Relaxed structures: P-6m2 WN(0001) on Pm-3n Nb3Pt(110)

11 cells of WN(0001) on 2 of Nb3Pt(110), with [41-50] along [1-10]; the film is strained by +2.0% and −4.3% in the plane and +0.9% along its normal. The learned potential PET-MAD placed the film on the substrate, for up to three pairs of terminations. DFT then relaxed up to 6 Å on each side of the interface, with the rest of the substrate held and the rest of the film rigid, and the same atoms of each slab alone.

The interface (44 N, 48 Nb, 16 Pt and 44 W atoms), relaxed in r2SCAN+rVV10:
152
Lattice="0 7.2961 0 -10.3182 0 0 0 0 38.4" pbc="T T F"
Nb -7.711 1.014 6.596
Nb -2.552 1.014 6.596
Nb -10.289 2.618 6.603
Nb -5.13 2.618 6.603
Pt -7.73 3.623 7.449
Pt -2.571 3.623 7.449
Pt -10.312 0.015 7.456
Pt -5.153 0.015 7.456
Nb -5.161 4.519 8.199
Nb -0.002 4.519 8.199
Nb -7.743 6.427 8.197
Nb -2.584 6.427 8.197
Nb -9.023 1.821 9.223
Nb -6.443 1.83 9.223
Nb -3.864 1.821 9.223
Nb -1.284 1.83 9.223
Nb -7.743 4.619 10.032
Nb -2.584 4.619 10.032
Nb -5.164 6.319 10.044
Nb -0.004 6.319 10.044
Pt -10.316 3.664 10.988
Pt -5.157 3.664 10.988
Pt -7.738 7.28 10.985
Pt -2.579 7.28 10.985
Nb -5.159 0.912 11.881
Nb 0 0.912 11.881
Nb -7.739 2.736 11.881
Nb -2.58 2.736 11.881
Nb -9.028 5.472 12.793
Nb -6.449 5.472 12.793
Nb -3.869 5.472 12.793
Nb -1.29 5.472 12.793
Nb -7.739 0.912 13.705
Nb -2.58 0.912 13.705
Nb -5.159 2.736 13.705
Nb 0 2.736 13.705
Pt -5.159 0 14.617
Pt 0 0 14.617
Pt -7.739 3.648 14.617
Pt -2.58 3.648 14.617
Nb -5.153 4.608 15.497
Nb -7.742 6.368 15.53
Nb -2.575 6.359 15.535
Nb -0.001 4.564 15.559
Nb -3.842 1.797 16.423
Nb -9.005 1.83 16.521
Nb -6.434 1.818 16.502
Nb -1.263 1.842 16.468
Nb -7.698 4.475 17.325
Nb -2.563 4.484 17.349
Nb -10.266 6.495 17.343
Nb -5.194 6.512 17.352
Pt -2.566 0.083 18.137
Pt -5.02 3.635 18.078
Pt -0.04 3.598 18.226
Pt -7.672 0.034 18.263
Nb -2.479 2.65 19.415
Nb -5.238 1.198 19.453
Nb -7.953 2.594 19.505
Nb -10.25 0.963 19.596
Nb -9.098 5.424 19.713
Nb -6.448 5.047 19.783
Nb -1.339 5.612 19.847
Nb -3.908 5.713 19.823
W -7.391 0.049 20.998
W -1.644 1.221 21.878
W -3.545 3.252 21.866
W -0.63 3.848 21.884
W -4.539 0.56 21.994
W -6.356 2.538 22.002
W -9.093 1.828 22.058
W -8.175 4.556 22.091
W -10.053 6.537 22.091
W -5.469 5.305 22.2
W -2.614 5.884 22.191
N -1.958 2.818 23.379
N -0.092 0.85 23.495
N -4.751 2.17 23.506
N -9.442 3.48 23.531
N -0.981 5.451 23.521
N -2.877 0.185 23.583
N -7.553 1.5 23.585
N -6.649 4.154 23.57
N -3.822 4.787 23.561
N -8.525 6.122 23.641
N -5.66 6.829 23.669
W -4.43 0.613 24.941
W -1.637 1.295 24.883
W -9.13 1.923 24.927
W -6.33 2.581 24.929
W -3.485 3.234 24.898
W -0.724 3.869 24.878
W -10.081 6.561 24.946
W -7.26 7.235 24.899
W -8.225 4.565 24.959
W -5.36 5.242 24.979
W -2.566 5.895 24.967
N -2.869 0.178 26.392
N -0.077 0.838 26.378
N -7.579 1.5 26.373
N -4.756 2.169 26.388
N -1.949 2.825 26.409
N -9.469 3.483 26.381
N -6.635 4.152 26.374
N -3.806 4.815 26.396
N -1.007 5.466 26.374
N -8.519 6.143 26.401
N -5.693 6.807 26.402
W -4.459 0.583 27.829
W -1.645 1.246 27.829
W -9.149 1.909 27.829
W -6.335 2.572 27.829
W -3.521 3.236 27.829
W -0.707 3.899 27.829
W -8.211 4.562 27.829
W -5.397 5.225 27.829
W -2.583 5.889 27.829
W -10.087 6.552 27.829
W -7.273 7.215 27.829
N -2.881 0.174 29.209
N -0.067 0.838 29.209
N -7.571 1.501 29.209
N -4.757 2.164 29.209
N -1.943 2.828 29.209
N -9.447 3.491 29.209
N -6.633 4.154 29.209
N -3.819 4.817 29.209
N -1.005 5.481 29.209
N -8.509 6.144 29.209
N -5.695 6.807 29.209
W -4.422 0.644 30.742
W -1.608 1.307 30.742
W -9.112 1.971 30.742
W -6.298 2.634 30.742
W -3.484 3.297 30.742
W -0.67 3.961 30.742
W -8.174 4.624 30.742
W -5.36 5.287 30.742
W -2.546 5.95 30.742
W -10.05 6.614 30.742
W -7.236 7.277 30.742
N -2.843 0.251 31.88
N -0.029 0.914 31.88
N -7.533 1.577 31.88
N -4.719 2.241 31.88
N -1.905 2.904 31.88
N -9.409 3.567 31.88
N -6.595 4.231 31.88
N -3.781 4.894 31.88
N -0.967 5.557 31.88
N -8.471 6.22 31.88
N -5.657 6.884 31.88

The strained slab of P-6m2 WN(0001) alone (44 N and 44 W atoms), relaxed in r2SCAN+rVV10:
88
Lattice="0 7.2961 0 -10.3182 0 0 0 0 23.04" pbc="T T F"
W -4.429 0.609 6.591
W -1.615 1.273 6.591
W -9.119 1.936 6.591
W -6.305 2.599 6.591
W -3.491 3.263 6.591
W -0.677 3.926 6.591
W -8.181 4.589 6.591
W -5.367 5.253 6.591
W -2.553 5.916 6.591
W -10.057 6.579 6.591
W -7.243 7.242 6.591
N -2.833 0.246 8.032
N -0.019 0.909 8.031
N -7.523 1.573 8.032
N -4.709 2.236 8.031
N -1.895 2.899 8.031
N -9.399 3.563 8.031
N -6.585 4.226 8.031
N -3.771 4.889 8.031
N -0.957 5.552 8.031
N -8.461 6.216 8.031
N -5.647 6.879 8.031
W -4.394 0.648 9.447
W -1.579 1.311 9.447
W -9.084 1.974 9.447
W -6.27 2.638 9.447
W -3.456 3.301 9.447
W -0.641 3.964 9.447
W -8.146 4.628 9.447
W -5.332 5.291 9.447
W -2.518 5.954 9.447
W -10.022 6.617 9.446
W -7.208 7.281 9.446
N -2.854 0.214 10.918
N -0.04 0.878 10.918
N -7.544 1.541 10.918
N -4.73 2.204 10.918
N -1.916 2.867 10.918
N -9.42 3.531 10.918
N -6.606 4.194 10.918
N -3.792 4.857 10.918
N -0.978 5.52 10.918
N -8.482 6.184 10.918
N -5.668 6.847 10.918
W -4.436 0.623 12.354
W -1.622 1.286 12.354
W -9.126 1.949 12.354
W -6.312 2.612 12.354
W -3.498 3.276 12.354
W -0.684 3.939 12.354
W -8.188 4.602 12.354
W -5.374 5.265 12.354
W -2.56 5.929 12.354
W -10.064 6.592 12.354
W -7.25 7.255 12.354
N -2.858 0.214 13.734
N -0.044 0.878 13.734
N -7.548 1.541 13.734
N -4.734 2.204 13.734
N -1.92 2.868 13.734
N -9.425 3.531 13.734
N -6.61 4.194 13.734
N -3.796 4.857 13.734
N -0.982 5.521 13.734
N -8.486 6.184 13.734
N -5.672 6.847 13.734
W -7.213 0.021 15.267
W -4.399 0.684 15.267
W -1.585 1.347 15.267
W -9.089 2.011 15.267
W -6.275 2.674 15.267
W -3.461 3.337 15.267
W -0.647 4.001 15.267
W -8.151 4.664 15.267
W -5.337 5.327 15.267
W -2.523 5.99 15.267
W -10.027 6.654 15.267
N -2.82 0.291 16.405
N -0.006 0.954 16.405
N -7.51 1.618 16.405
N -4.696 2.281 16.405
N -1.882 2.944 16.405
N -9.386 3.607 16.405
N -6.572 4.271 16.405
N -3.758 4.934 16.405
N -0.944 5.597 16.405
N -8.448 6.26 16.405
N -5.634 6.924 16.405

The interface (44 N, 48 Nb, 16 Pt and 44 W atoms), relaxed in r2SCAN+rVV10:
152
Lattice="0 7.2961 0 -10.3182 0 0 0 0 38.4" pbc="T T F"
Nb -7.711 1.014 6.93
Nb -2.552 1.014 6.93
Nb -10.289 2.618 6.937
Nb -5.13 2.618 6.937
Pt -10.312 0.015 7.79
Pt -5.153 0.015 7.79
Pt -7.73 3.623 7.783
Pt -2.571 3.623 7.783
Nb -5.161 4.519 8.533
Nb -0.002 4.519 8.533
Nb -7.743 6.427 8.53
Nb -2.584 6.427 8.53
Nb -9.023 1.821 9.556
Nb -6.443 1.83 9.556
Nb -3.864 1.821 9.556
Nb -1.284 1.83 9.556
Nb -7.743 4.619 10.365
Nb -2.584 4.619 10.365
Nb -5.164 6.319 10.377
Nb -0.004 6.319 10.377
Pt -10.316 3.664 11.322
Pt -5.157 3.664 11.322
Pt -7.738 7.28 11.319
Pt -2.579 7.28 11.319
Nb -5.159 0.912 12.214
Nb 0 0.912 12.214
Nb -7.739 2.736 12.214
Nb -2.58 2.736 12.214
Nb -9.028 5.472 13.127
Nb -6.449 5.472 13.127
Nb -3.869 5.472 13.127
Nb -1.29 5.472 13.127
Nb -7.739 0.912 14.039
Nb -2.58 0.912 14.039
Nb -5.159 2.736 14.039
Nb 0 2.736 14.039
Pt -5.159 0 14.95
Pt 0 0 14.95
Pt -7.739 3.648 14.95
Pt -2.58 3.648 14.95
Nb -0.003 4.605 15.843
Nb -5.151 4.592 15.872
Nb -7.748 6.338 15.861
Nb -2.595 6.358 15.871
Nb -9.042 1.832 16.847
Nb -6.45 1.805 16.774
Nb -3.875 1.833 16.797
Nb -1.3 1.827 16.802
Nb -7.712 4.326 17.699
Nb -2.55 4.506 17.739
Nb -10.278 6.536 17.689
Nb -5.184 6.532 17.766
Pt -2.607 0.102 18.495
Pt -5.121 3.49 18.508
Pt -0.009 3.668 18.532
Pt -7.724 0.019 18.55
Nb -7.7 2.396 19.825
Nb -5.043 1.034 19.859
Nb -0.136 1.201 19.888
Nb -2.448 2.808 19.888
Nb -6.531 5.259 20.033
Nb -9.049 5.462 20.033
Nb -4.006 5.39 20.075
Nb -1.357 5.792 20.155
N -6.39 1.583 21.54
N -9.24 0.851 21.631
N -3.597 2.171 21.59
N -0.813 2.771 21.611
N -8.265 3.57 21.594
N -4.504 6.858 21.615
N -1.66 0.141 21.663
N -5.433 4.252 21.692
N -2.63 4.814 21.659
N -7.375 6.17 21.718
N -10.195 5.513 21.766
W -3.262 0.619 22.9
W -7.976 1.955 22.863
W -5.152 2.635 22.881
W -2.352 3.244 22.935
W -9.869 3.896 22.915
W -6.098 7.283 22.881
W -0.469 1.265 22.952
W -7.032 4.604 22.98
W -4.217 5.287 22.975
W -1.409 5.92 23.023
W -8.912 6.608 22.968
N -6.408 1.532 24.285
N -3.597 2.177 24.33
N -0.786 2.837 24.343
N -8.289 3.483 24.311
N -4.53 6.851 24.347
N -1.717 0.194 24.384
N -9.199 0.879 24.369
N -5.452 4.18 24.377
N -2.664 4.819 24.383
N -10.149 5.481 24.401
N -7.323 6.186 24.383
W -6.069 0.006 25.82
W -3.268 0.633 25.833
W -0.46 1.308 25.848
W -7.916 1.981 25.825
W -5.167 2.594 25.813
W -9.821 3.929 25.834
W -8.892 6.603 25.85
W -2.313 3.296 25.865
W -7.02 4.611 25.861
W -4.193 5.287 25.851
W -1.39 5.934 25.878
N -1.683 0.23 27.295
N -9.187 0.894 27.295
N -6.373 1.557 27.295
N -3.559 2.22 27.295
N -0.745 2.883 27.295
N -8.249 3.547 27.295
N -5.435 4.21 27.295
N -2.621 4.873 27.295
N -10.125 5.536 27.295
N -7.311 6.2 27.295
N -4.497 6.863 27.295
W -3.242 0.659 28.755
W -0.428 1.323 28.755
W -7.933 1.986 28.755
W -5.119 2.649 28.755
W -2.304 3.313 28.755
W -9.809 3.976 28.755
W -6.995 4.639 28.755
W -4.18 5.302 28.755
W -1.366 5.966 28.755
W -8.87 6.629 28.755
W -6.056 7.292 28.755
N -1.676 0.238 30.146
N -9.18 0.901 30.146
N -6.366 1.564 30.146
N -3.552 2.228 30.146
N -0.738 2.891 30.146
N -8.242 3.554 30.146
N -5.428 4.218 30.146
N -2.614 4.881 30.146
N -10.118 5.544 30.146
N -7.304 6.207 30.146
N -4.49 6.871 30.146
W -3.255 0.64 31.58
W -0.441 1.303 31.58
W -7.945 1.966 31.58
W -5.131 2.629 31.58
W -2.317 3.293 31.58
W -9.821 3.956 31.58
W -7.007 4.619 31.58
W -4.193 5.283 31.58
W -1.379 5.946 31.58
W -8.883 6.609 31.58
W -6.069 7.272 31.58

The strained slab of P-6m2 WN(0001) alone (44 N and 44 W atoms), relaxed in r2SCAN+rVV10:
88
Lattice="0 7.2961 0 -10.3182 0 0 0 0 23.04" pbc="T T F"
N -1.702 0.182 6.62
N -9.206 0.846 6.62
N -6.392 1.509 6.62
N -3.578 2.172 6.62
N -0.763 2.835 6.62
N -8.268 3.499 6.62
N -5.454 4.162 6.62
N -2.639 4.825 6.62
N -10.144 5.489 6.62
N -7.33 6.152 6.62
N -4.516 6.815 6.62
W -3.294 0.585 7.754
W -0.48 1.248 7.755
W -7.984 1.911 7.754
W -5.17 2.575 7.754
W -2.356 3.238 7.754
W -9.86 3.901 7.754
W -7.046 4.565 7.754
W -4.232 5.228 7.754
W -1.418 5.891 7.754
W -8.922 6.554 7.754
W -6.108 7.218 7.754
N -1.746 0.135 9.282
N -9.25 0.798 9.282
N -6.436 1.462 9.282
N -3.622 2.125 9.282
N -0.808 2.788 9.282
N -8.312 3.451 9.282
N -5.498 4.115 9.282
N -2.684 4.778 9.282
N -10.188 5.441 9.282
N -7.374 6.104 9.282
N -4.56 6.768 9.282
W -3.309 0.573 10.679
W -0.495 1.237 10.679
W -7.999 1.9 10.679
W -5.185 2.563 10.678
W -2.371 3.226 10.679
W -9.875 3.89 10.679
W -7.061 4.553 10.678
W -4.247 5.216 10.679
W -1.433 5.879 10.678
W -8.937 6.543 10.678
W -6.123 7.206 10.678
N -1.73 0.165 12.12
N -9.234 0.828 12.12
N -6.42 1.492 12.12
N -3.606 2.155 12.12
N -0.792 2.818 12.12
N -8.296 3.481 12.12
N -5.482 4.145 12.12
N -2.668 4.808 12.12
N -10.172 5.471 12.12
N -7.358 6.134 12.12
N -4.544 6.798 12.12
W -3.289 0.594 13.581
W -0.475 1.257 13.581
W -7.979 1.921 13.581
W -5.165 2.584 13.581
W -2.351 3.247 13.581
W -9.855 3.91 13.581
W -7.041 4.574 13.581
W -4.227 5.237 13.581
W -1.413 5.9 13.581
W -8.917 6.564 13.581
W -6.103 7.227 13.581
N -1.723 0.172 14.971
N -9.227 0.836 14.971
N -6.413 1.499 14.971
N -3.599 2.162 14.971
N -0.785 2.826 14.971
N -8.289 3.489 14.971
N -5.475 4.152 14.971
N -2.661 4.816 14.971
N -10.165 5.479 14.971
N -7.351 6.142 14.971
N -4.537 6.805 14.971
W -3.302 0.574 16.406
W -0.488 1.238 16.406
W -7.992 1.901 16.406
W -5.178 2.564 16.406
W -2.364 3.227 16.406
W -9.868 3.891 16.406
W -7.054 4.554 16.406
W -4.24 5.217 16.406
W -1.426 5.881 16.406
W -8.93 6.544 16.406
W -6.116 7.207 16.406

The interface (44 N, 48 Nb, 16 Pt and 44 W atoms), relaxed in r2SCAN+rVV10:
152
Lattice="0 7.2961 0 -10.3182 0 0 0 0 38.4" pbc="T T F"
Nb -5.161 4.402 6.647
Nb -0.002 4.402 6.647
Nb -7.74 6.551 6.642
Nb -2.581 6.551 6.642
Nb -9.027 1.82 7.51
Nb -6.449 1.823 7.506
Nb -3.868 1.82 7.51
Nb -1.29 1.823 7.506
Nb -7.738 4.573 8.155
Nb -2.579 4.573 8.155
Nb -5.159 6.372 8.155
Nb 0 6.372 8.155
Pt -5.159 3.697 9.31
Pt 0 3.697 9.31
Pt -7.738 7.244 9.316
Pt -2.579 7.244 9.316
Nb -5.161 0.901 10.078
Nb -0.002 0.901 10.078
Nb -7.743 2.747 10.078
Nb -2.584 2.747 10.078
Nb -9.025 5.467 11.031
Nb -6.445 5.47 11.032
Nb -3.866 5.467 11.031
Nb -1.286 5.47 11.032
Nb -7.739 0.912 11.938
Nb -2.58 0.912 11.938
Nb -5.159 2.736 11.938
Nb 0 2.736 11.938
Pt -5.159 0 12.851
Pt 0 0 12.851
Pt -7.739 3.648 12.851
Pt -2.58 3.648 12.851
Nb -5.159 4.56 13.763
Nb 0 4.56 13.763
Nb -7.739 6.384 13.763
Nb -2.58 6.384 13.763
Nb -9.028 1.824 14.675
Nb -6.449 1.824 14.675
Nb -3.869 1.824 14.675
Nb -1.29 1.824 14.675
Nb -7.734 4.576 15.605
Nb -2.599 4.582 15.613
Nb -10.315 6.346 15.624
Nb -5.159 6.37 15.624
Pt -0.007 3.607 16.478
Pt -5.124 3.693 16.531
Pt -7.757 7.286 16.5
Pt -2.602 7.289 16.527
Nb -5.152 0.995 17.318
Nb -0.028 0.925 17.404
Nb -7.766 2.67 17.358
Nb -2.562 2.695 17.375
Nb -1.316 5.388 18.283
Nb -6.437 5.529 18.329
Nb -9.016 5.391 18.394
Nb -3.886 5.597 18.5
Nb -7.897 0.84 19.297
Nb -5.046 2.898 19.332
Nb -2.556 0.957 19.434
Nb -10.191 2.759 19.496
Pt -7.492 3.54 19.835
Pt -5.307 0.257 19.859
Pt -2.448 3.635 19.866
Pt -0.184 7.143 19.863
W -7.802 6.122 20.948
W -4.073 1.957 21.886
W -0.269 5.273 21.911
W -2.186 7.221 21.947
W -6.84 1.355 21.954
W -1.218 2.579 21.994
W -8.789 3.411 22.05
W -6.04 4.049 22.017
W -3.226 4.644 22.036
W -9.567 0.642 22.09
W -5.048 6.521 22.115
N -2.499 1.547 23.433
N -4.372 3.539 23.445
N -1.562 4.226 23.427
N -0.597 6.866 23.444
N -5.296 0.924 23.462
N -9.967 2.245 23.5
N -7.176 2.93 23.476
N -3.416 6.218 23.526
N -8.07 0.267 23.561
N -9.086 4.885 23.583
N -6.218 5.539 23.608
W -2.148 0.017 24.872
W -9.66 0.663 24.901
W -6.859 1.348 24.885
W -4.047 1.991 24.85
W -1.248 2.65 24.855
W -8.758 3.323 24.908
W -5.892 3.97 24.911
W -3.113 4.623 24.894
W -0.325 5.31 24.873
W -7.801 5.979 24.85
W -4.986 6.638 24.922
N -8.114 0.243 26.335
N -2.481 1.569 26.336
N -10.006 2.225 26.338
N -7.174 2.899 26.33
N -1.552 4.21 26.334
N -3.416 6.208 26.343
N -0.608 6.878 26.327
N -5.293 0.909 26.352
N -4.349 3.553 26.351
N -9.064 4.884 26.356
N -6.232 5.546 26.353
W -9.689 0.649 27.787
W -6.875 1.312 27.787
W -4.061 1.975 27.787
W -1.247 2.639 27.787
W -8.751 3.302 27.787
W -5.937 3.965 27.787
W -3.123 4.628 27.787
W -0.309 5.292 27.787
W -7.813 5.955 27.787
W -4.999 6.618 27.787
W -2.185 7.282 27.787
N -8.111 0.241 29.167
N -5.297 0.904 29.167
N -2.483 1.567 29.167
N -9.987 2.231 29.167
N -7.173 2.894 29.167
N -4.359 3.557 29.167
N -1.545 4.22 29.167
N -9.049 4.884 29.167
N -6.235 5.547 29.167
N -3.421 6.21 29.167
N -0.607 6.873 29.167
W -2.148 0.047 30.7
W -9.652 0.71 30.7
W -6.838 1.374 30.7
W -4.024 2.037 30.7
W -1.21 2.7 30.7
W -8.714 3.364 30.7
W -5.9 4.027 30.7
W -3.086 4.69 30.7
W -0.272 5.353 30.7
W -7.776 6.017 30.7
W -4.962 6.68 30.7
N -8.073 0.317 31.838
N -5.259 0.981 31.838
N -2.445 1.644 31.838
N -9.949 2.307 31.838
N -7.135 2.97 31.838
N -4.321 3.634 31.838
N -1.507 4.297 31.838
N -9.011 4.96 31.838
N -6.197 5.623 31.838
N -3.383 6.287 31.838
N -0.569 6.95 31.838
